Relaxed structures from a DFT study of SiH2Cl adsorbed on Ni/Si-terminated NiSi(111)

They can include metastable forms and reference structures, such as a clean host or a free molecule. Learned potentials proposed many of the starting structures, and made any amorphous part.

A slab (ClH2Ni42Si49), relaxed in rev-vdW-DF2 with the first 51 atoms held:
94
Lattice="12.2077 0 0 -3.6401 9.4845 0 0 0 25" pbc="T T F"
Si 10.925 0.632 6
Si 5.643 3.794 6
Si 0.36 6.955 6
Ni 10.224 2.833 6.214
Ni 4.942 5.995 6.214
Ni -0.341 9.156 6.214
Si 5.426 0.475 6.349
Si 0.144 3.637 6.349
Si 7.069 6.798 6.349
Si 1.746 1.488 6.425
Si 8.671 4.65 6.425
Si 3.389 7.811 6.425
Ni 3.874 2.291 6.56
Ni -1.409 5.453 6.56
Ni 5.516 8.614 6.56
Si 8.455 1.331 6.774
Si 3.172 4.492 6.774
Si -2.11 7.654 6.774
Ni 6.365 2.25 7.511
Ni 1.083 5.412 7.511
Ni 8.008 8.573 7.511
Ni -0.119 1.743 7.78
Ni 6.806 4.905 7.78
Ni 1.523 8.066 7.78
Si 9.998 2.662 8.517
Si 4.716 5.824 8.517
Si -0.567 8.985 8.517
Ni 2.372 1.702 8.731
Ni 9.297 4.863 8.731
Ni 4.015 8.025 8.731
Si 6.102 0.357 8.942
Si 4.499 2.505 8.866
Si 0.82 3.518 8.942
Si -0.783 5.667 8.866
Si 7.745 6.68 8.942
Si 6.142 8.828 8.866
Ni 8.229 1.16 9.077
Ni 2.947 4.321 9.077
Ni -2.336 7.483 9.077
Si 0.603 0.2 9.291
Si 7.528 3.361 9.291
Si 2.246 6.522 9.291
Ni 10.721 1.119 10.028
Ni 5.438 4.28 10.028
Ni 0.156 7.441 10.028
Ni 4.236 0.612 10.296
Ni -1.046 3.773 10.296
Ni 5.879 6.934 10.296
Si 2.147 1.531 11.033
Si 9.072 4.692 11.033
Si 3.789 7.854 11.033
Ni 6.724 0.562 11.222
Ni 1.423 3.715 11.244
Ni 8.367 6.877 11.229
Si 8.859 1.365 11.405
Si 3.57 4.506 11.415
Si -1.699 7.684 11.404
Si 5.164 2.37 11.5
Si -0.118 5.545 11.455
Si 6.805 8.691 11.463
Ni -3.26 9.474 11.548
Ni 7.308 3.173 11.582
Ni 2.021 6.333 11.579
Si 6.599 5.386 11.799
Si 1.328 8.555 11.793
Si -0.332 2.211 11.852
Ni 4.482 6.303 12.541
Ni -0.793 9.476 12.533
Ni 9.76 3.147 12.611
Ni -2.018 5.831 12.825
Ni 4.917 8.928 12.838
Ni 3.265 2.631 12.867
Si 6.55 0.318 13.623
Si 1.238 3.508 13.619
Si 8.177 6.617 13.631
Ni 5.711 2.546 13.727
Ni 0.439 5.736 13.674
Ni 7.362 8.842 13.678
Si 0.928 0.04 13.897
Si 2.578 6.391 13.942
Si 9.457 1.214 13.959
Si 7.836 3.259 13.962
Si 4.192 4.42 14.039
Ni 6.398 5.052 13.994
Si -1.061 7.597 14.031
Ni 1.147 8.213 13.988
Ni -0.522 1.895 14.135
Si 4.186 0.928 14.243
Si -1.168 4.243 14.23
Si 5.821 7.251 14.246
H -0.535 1.695 15.817
Si -1.029 3.146 16.248
H 9.981 2.863 17.087
Cl 0.525 3.796 17.456

A slab (ClH2Ni42Si49), relaxed in rev-vdW-DF2 with the first 51 atoms held:
94
Lattice="12.2077 0 0 -3.6401 9.4845 0 0 0 25" pbc="T T F"
Si 10.925 0.632 6
Si 5.643 3.794 6
Si 0.36 6.955 6
Ni 10.224 2.833 6.214
Ni 4.942 5.995 6.214
Ni -0.341 9.156 6.214
Si 5.426 0.475 6.349
Si 0.144 3.637 6.349
Si 7.069 6.798 6.349
Si 1.746 1.488 6.425
Si 8.671 4.65 6.425
Si 3.389 7.811 6.425
Ni 3.874 2.291 6.56
Ni -1.409 5.453 6.56
Ni 5.516 8.614 6.56
Si 8.455 1.331 6.774
Si 3.172 4.492 6.774
Si -2.11 7.654 6.774
Ni 6.365 2.25 7.511
Ni 1.083 5.412 7.511
Ni 8.008 8.573 7.511
Ni -0.119 1.743 7.78
Ni 6.806 4.905 7.78
Ni 1.523 8.066 7.78
Si 9.998 2.662 8.517
Si 4.716 5.824 8.517
Si -0.567 8.985 8.517
Ni 2.372 1.702 8.731
Ni 9.297 4.863 8.731
Ni 4.015 8.025 8.731
Si 6.102 0.357 8.942
Si 4.499 2.505 8.866
Si 0.82 3.518 8.942
Si -0.783 5.667 8.866
Si 7.745 6.68 8.942
Si 6.142 8.828 8.866
Ni 8.229 1.16 9.077
Ni 2.947 4.321 9.077
Ni -2.336 7.483 9.077
Si 0.603 0.2 9.291
Si 7.528 3.361 9.291
Si 2.246 6.522 9.291
Ni 10.721 1.119 10.028
Ni 5.438 4.28 10.028
Ni 0.156 7.441 10.028
Ni 4.236 0.612 10.296
Ni -1.046 3.773 10.296
Ni 5.879 6.934 10.296
Si 2.147 1.531 11.033
Si 9.072 4.692 11.033
Si 3.789 7.854 11.033
Ni 1.438 3.717 11.232
Ni 8.364 6.881 11.229
Ni 6.709 0.562 11.256
Si 8.856 1.34 11.418
Si 3.574 4.517 11.408
Si -1.704 7.668 11.426
Si 5.168 2.378 11.463
Si -0.115 5.528 11.484
Si 6.809 8.69 11.5
Ni 0.383 0.006 11.577
Ni 7.303 3.167 11.578
Ni 2.021 6.333 11.577
Si -0.322 2.223 11.799
Si 6.609 5.389 11.794
Si 1.322 8.543 11.772
Ni 9.763 3.136 12.545
Ni 4.487 6.303 12.542
Ni -0.805 9.459 12.58
Ni 3.284 2.628 12.82
Ni -1.998 5.77 12.858
Ni 4.912 8.944 12.869
Si 1.28 3.431 13.643
Si 8.199 6.617 13.635
Si 6.509 0.292 13.659
Ni 5.715 2.528 13.683
Ni 0.453 5.67 13.706
Ni 7.365 8.852 13.724
Si 0.93 0.076 13.942
Si 7.847 3.198 13.936
Si 2.586 6.347 13.938
Ni 1.147 8.162 13.947
Si 9.488 1.242 14.033
Ni -0.515 1.871 13.993
Si 4.22 4.387 14.02
Ni 6.427 5.027 13.985
Si -1.06 7.546 14.019
Si -1.078 4.073 14.231
Si 5.841 7.233 14.236
Si 4.14 0.948 14.259
Si 3.59 1.026 16.546
H 2.54 0.035 16.924
Cl 2.83 2.92 17.007
H 4.804 0.827 17.391

A slab (ClH2Ni42Si49), relaxed in rev-vdW-DF2 with the first 51 atoms held:
94
Lattice="12.2077 0 0 -3.6401 9.4845 0 0 0 25" pbc="T T F"
Si 10.925 0.632 6
Si 5.643 3.794 6
Si 0.36 6.955 6
Ni 10.224 2.833 6.214
Ni 4.942 5.995 6.214
Ni -0.341 9.156 6.214
Si 5.426 0.475 6.349
Si 0.144 3.637 6.349
Si 7.069 6.798 6.349
Si 1.746 1.488 6.425
Si 8.671 4.65 6.425
Si 3.389 7.811 6.425
Ni 3.874 2.291 6.56
Ni -1.409 5.453 6.56
Ni 5.516 8.614 6.56
Si 8.455 1.331 6.774
Si 3.172 4.492 6.774
Si -2.11 7.654 6.774
Ni 6.365 2.25 7.511
Ni 1.083 5.412 7.511
Ni 8.008 8.573 7.511
Ni -0.119 1.743 7.78
Ni 6.806 4.905 7.78
Ni 1.523 8.066 7.78
Si 9.998 2.662 8.517
Si 4.716 5.824 8.517
Si -0.567 8.985 8.517
Ni 2.372 1.702 8.731
Ni 9.297 4.863 8.731
Ni 4.015 8.025 8.731
Si 6.102 0.357 8.942
Si 4.499 2.505 8.866
Si 0.82 3.518 8.942
Si -0.783 5.667 8.866
Si 7.745 6.68 8.942
Si 6.142 8.828 8.866
Ni 8.229 1.16 9.077
Ni 2.947 4.321 9.077
Ni -2.336 7.483 9.077
Si 0.603 0.2 9.291
Si 7.528 3.361 9.291
Si 2.246 6.522 9.291
Ni 10.721 1.119 10.028
Ni 5.438 4.28 10.028
Ni 0.156 7.441 10.028
Ni 4.236 0.612 10.296
Ni -1.046 3.773 10.296
Ni 5.879 6.934 10.296
Si 2.147 1.531 11.033
Si 9.072 4.692 11.033
Si 3.789 7.854 11.033
Ni 1.439 3.717 11.231
Ni 8.366 6.883 11.229
Ni 6.708 0.562 11.256
Si 8.855 1.339 11.417
Si 3.575 4.516 11.408
Si -1.702 7.675 11.425
Si 5.168 2.379 11.463
Si -0.114 5.529 11.482
Si 6.809 8.691 11.502
Ni 0.383 0.007 11.575
Ni 7.304 3.168 11.579
Ni 2.021 6.334 11.576
Si -0.322 2.223 11.799
Si 6.61 5.39 11.792
Si 1.317 8.542 11.77
Ni 9.763 3.135 12.542
Ni 4.487 6.302 12.544
Ni -0.814 9.465 12.607
Ni 3.285 2.627 12.822
Ni -2 5.767 12.852
Ni 4.912 8.943 12.869
Si 1.276 3.432 13.637
Si 8.203 6.628 13.636
Si 6.509 0.289 13.656
Ni 5.72 2.531 13.683
Ni 0.452 5.672 13.705
Ni 7.358 8.857 13.73
Si 0.916 0.079 13.942
Si 7.852 3.199 13.937
Si 2.585 6.354 13.938
Ni 1.143 8.164 13.944
Si 9.484 1.244 14.035
Ni -0.521 1.876 13.992
Si 4.226 4.389 14.016
Ni 6.434 5.03 13.984
Si -1.064 7.536 14.008
Si -1.082 4.076 14.23
Si 5.84 7.233 14.242
Si 4.153 0.951 14.266
Si 3.719 1.227 16.559
H 3.199 2.607 16.806
Cl -1.376 9.385 17.259
H 4.95 0.995 17.368

A slab (ClH2Ni42Si49), relaxed in rev-vdW-DF2 with the first 51 atoms held:
94
Lattice="12.2077 0 0 -3.6401 9.4845 0 0 0 25" pbc="T T F"
Si 10.925 0.632 6
Si 5.643 3.794 6
Si 0.36 6.955 6
Ni 10.224 2.833 6.214
Ni 4.942 5.995 6.214
Ni -0.341 9.156 6.214
Si 5.426 0.475 6.349
Si 0.144 3.637 6.349
Si 7.069 6.798 6.349
Si 1.746 1.488 6.425
Si 8.671 4.65 6.425
Si 3.389 7.811 6.425
Ni 3.874 2.291 6.56
Ni -1.409 5.453 6.56
Ni 5.516 8.614 6.56
Si 8.455 1.331 6.774
Si 3.172 4.492 6.774
Si -2.11 7.654 6.774
Ni 6.365 2.25 7.511
Ni 1.083 5.412 7.511
Ni 8.008 8.573 7.511
Ni -0.119 1.743 7.78
Ni 6.806 4.905 7.78
Ni 1.523 8.066 7.78
Si 9.998 2.662 8.517
Si 4.716 5.824 8.517
Si -0.567 8.985 8.517
Ni 2.372 1.702 8.731
Ni 9.297 4.863 8.731
Ni 4.015 8.025 8.731
Si 6.102 0.357 8.942
Si 4.499 2.505 8.866
Si 0.82 3.518 8.942
Si -0.783 5.667 8.866
Si 7.745 6.68 8.942
Si 6.142 8.828 8.866
Ni 8.229 1.16 9.077
Ni 2.947 4.321 9.077
Ni -2.336 7.483 9.077
Si 0.603 0.2 9.291
Si 7.528 3.361 9.291
Si 2.246 6.522 9.291
Ni 10.721 1.119 10.028
Ni 5.438 4.28 10.028
Ni 0.156 7.441 10.028
Ni 4.236 0.612 10.296
Ni -1.046 3.773 10.296
Ni 5.879 6.934 10.296
Si 2.147 1.531 11.033
Si 9.072 4.692 11.033
Si 3.789 7.854 11.033
Ni 6.726 0.554 11.229
Ni 1.44 3.724 11.223
Ni 8.345 6.876 11.249
Si 8.867 1.362 11.404
Si 3.576 4.528 11.402
Si -1.714 7.666 11.415
Si 5.164 2.368 11.465
Ni 7.305 3.151 11.549
Si -0.121 5.531 11.502
Si 6.807 8.706 11.457
Ni 0.378 0.01 11.579
Ni 2.023 6.334 11.579
Si -0.315 2.232 11.793
Si 1.318 8.547 11.799
Si 6.591 5.373 11.858
Ni 9.772 3.154 12.534
Ni -0.799 9.464 12.539
Ni 4.472 6.312 12.615
Ni 3.275 2.603 12.835
Ni 4.907 8.995 12.828
Ni -2.019 5.792 12.87
Si 6.534 0.298 13.633
Si 1.27 3.483 13.625
Si 8.159 6.667 13.623
Ni 5.718 2.523 13.683
Ni 0.424 5.71 13.73
Ni 7.367 8.897 13.675
Si 0.939 0.073 13.939
Si 7.853 3.202 13.897
Si 9.506 1.276 14.032
Ni -0.494 1.892 13.988
Si 4.174 4.372 13.954
Si 2.547 6.418 13.95
Si -1.09 7.585 14.037
Ni 1.116 8.216 13.993
Ni 6.404 5.059 14.143
Si 4.177 0.93 14.248
Si -1.097 4.089 14.247
Si 5.753 7.408 14.229
H 6.456 4.894 15.832
Si 5.93 6.337 16.254
H 7.004 6.801 17.173
Cl 4.216 5.95 17.362
